Relaxed crystal structures

ScNi5 (P6/mmm), relaxed in PBE:
{"group": "P6/mmm", "cell": {"a": 4.748, "c": 3.965}, "sites": [["Sc", "1a", 0, 0, 0], ["Ni", "2c", "1/3", "2/3", 0], ["Ni", "3g", 0.5, 0, 0.5]]}

TiCo3B2 (P6/mmm), no spin, relaxed in PBE:
{"group": "P6/mmm", "cell": {"a": 4.812, "c": 2.932}, "sites": [["Ti", "1a", 0, 0, 0], ["B", "2c", "1/3", "2/3", 0], ["Co", "3g", 0.5, 0, 0.5]]}

HfFe3B2 (P6/mmm), relaxed in PBE:
{"group": "P6/mmm", "cell": {"a": 4.865, "c": 3.077}, "sites": [["Hf", "1a", 0, 0, 0], ["B", "2c", "1/3", "2/3", 0], ["Fe", "3g", 0.5, 0, 0.5]]}

TiCo3Si2 (P6/mmm), relaxed in PBE:
{"group": "P6/mmm", "cell": {"a": 4.869, "c": 3.595}, "sites": [["Ti", "1a", 0, 0, 0], ["Si", "2c", "1/3", "2/3", 0], ["Co", "3g", 0.5, 0, 0.5]]}

TiNi5 (P6/mmm), relaxed in PBE:
{"group": "P6/mmm", "cell": {"a": 4.631, "c": 3.981}, "sites": [["Ti", "1a", 0, 0, 0], ["Ni", "2c", "1/3", "2/3", 0], ["Ni", "3g", 0.5, 0, 0.5]]}
